Relaxed structures: PbTi2SnO6

In PbTi2SnO6, a fraction x of the Ti atoms was replaced by Al. Every composition used one cell of 10 atoms with 2 of these sites, and the atoms and the lattice relaxed.

PbTi2SnO6 (Amm2), relaxed in OFR2 (VASP):
{"group": "Amm2", "cell": {"a": 3.82, "b": 7.616, "c": 8.989}, "sites": [["O", "2b", 0.5, 0, 0.1784], ["O", "2b", 0.5, 0, 0.655], ["O", "4d", 0, 0.2381, 0.6678], ["O", "4e", 0.5, 0.2301, 0.9164], ["Pb", "2a", 0, 0, 0.991], ["Sn", "2a", 0, 0, 0.5133], ["Ti", "4e", 0.5, 0.2483, 0.2237]]}

PbTi2SnO6 (Amm2), relaxed in BLYP (SIESTA):
{"group": "Amm2", "cell": {"a": 3.861, "b": 7.724, "c": 10.099}, "sites": [["O", "2b", 0.5, 0, 0.1792], ["O", "2b", 0.5, 0, 0.6582], ["O", "4d", 0, 0.2427, 0.6675], ["O", "4e", 0.5, 0.2288, 0.8996], ["Pb", "2a", 0, 0, 0.0032], ["Sn", "2a", 0, 0, 0.5239], ["Ti", "4e", 0.5, 0.249, 0.2274]]}

PbTiAlSnO6 (Pm), unstable to distortion according to a learned potential, relaxed in PBEsol (ABINIT):
{"group": "Pm", "cell": {"a": 5.67, "b": 3.693, "c": 5.922, "beta": 100.8}, "sites": [["Al", "1b", 0.982, 0.5, 0.5361], ["O", "1a", 0.4194, 0, 0.0915], ["O", "1a", 0.9063, 0, 0.5812], ["O", "1b", 0.1476, 0.5, 0.841], ["O", "1b", 0.2343, 0.5, 0.3867], ["O", "1b", 0.6402, 0.5, 0.8065], ["O", "1b", 0.6914, 0.5, 0.3196], ["Pb", "1a", 0.964, 0, 0.0016], ["Sn", "1a", 0.5075, 0, 0.4655], ["Ti", "1b", 0.461, 0.5, 0.0169]]}

PbTiAlSnO6 (Pm), unstable to distortion according to a learned potential, relaxed in OFR2 (VASP):
{"group": "Pm", "cell": {"a": 5.679, "b": 3.694, "c": 5.969, "beta": 101.25}, "sites": [["Al", "1b", 0.9838, 0.5, 0.5346], ["O", "1a", 0.4188, 0, 0.0932], ["O", "1a", 0.9056, 0, 0.5819], ["O", "1b", 0.1474, 0.5, 0.8396], ["O", "1b", 0.2355, 0.5, 0.3887], ["O", "1b", 0.6424, 0.5, 0.8114], ["O", "1b", 0.6894, 0.5, 0.323], ["Pb", "1a", 0.9625, 0, 0.9945], ["Sn", "1a", 0.5068, 0, 0.4623], ["Ti", "1b", 0.4612, 0.5, 0.0173]]}

PbTiAlSnO6 (Pm), unstable to distortion according to a learned potential, relaxed in BLYP (SIESTA):
{"group": "Pm", "cell": {"a": 5.943, "b": 3.762, "c": 6.482, "beta": 104.32}, "sites": [["Al", "1b", 0.9854, 0.5, 0.5341], ["O", "1a", 0.4218, 0, 0.0907], ["O", "1a", 0.9048, 0, 0.5846], ["O", "1b", 0.1585, 0.5, 0.8302], ["O", "1b", 0.2213, 0.5, 0.3954], ["O", "1b", 0.6508, 0.5, 0.8434], ["O", "1b", 0.6798, 0.5, 0.3301], ["Pb", "1a", 0.9652, 0, 0.9764], ["Sn", "1a", 0.5023, 0, 0.4471], ["Ti", "1b", 0.4634, 0.5, 0.0144]]}

PbAl2SnO6 (Amm2), unstable to distortion according to a learned potential, relaxed in OFR2 (VASP):
{"group": "Amm2", "cell": {"a": 3.425, "b": 7.4, "c": 8.902}, "sites": [["Al", "4e", 0.5, 0.2327, 0.2237], ["O", "2b", 0.5, 0, 0.1496], ["O", "2b", 0.5, 0, 0.69], ["O", "4d", 0, 0.2437, 0.6567], ["O", "4e", 0.5, 0.1796, 0.4224], ["Pb", "2a", 0, 0, 0.9794], ["Sn", "2a", 0, 0, 0.5289]]}

PbAl2SnO6 (Amm2), unstable to distortion according to a learned potential, relaxed in BLYP (SIESTA):
{"group": "Amm2", "cell": {"a": 3.523, "b": 7.646, "c": 9.177}, "sites": [["Al", "4e", 0.5, 0.2266, 0.2228], ["O", "2b", 0.5, 0, 0.1482], ["O", "2b", 0.5, 0, 0.6884], ["O", "4d", 0, 0.2445, 0.6617], ["O", "4e", 0.5, 0.1831, 0.4202], ["Pb", "2a", 0, 0, 0.9752], ["Sn", "2a", 0, 0, 0.5324]]}
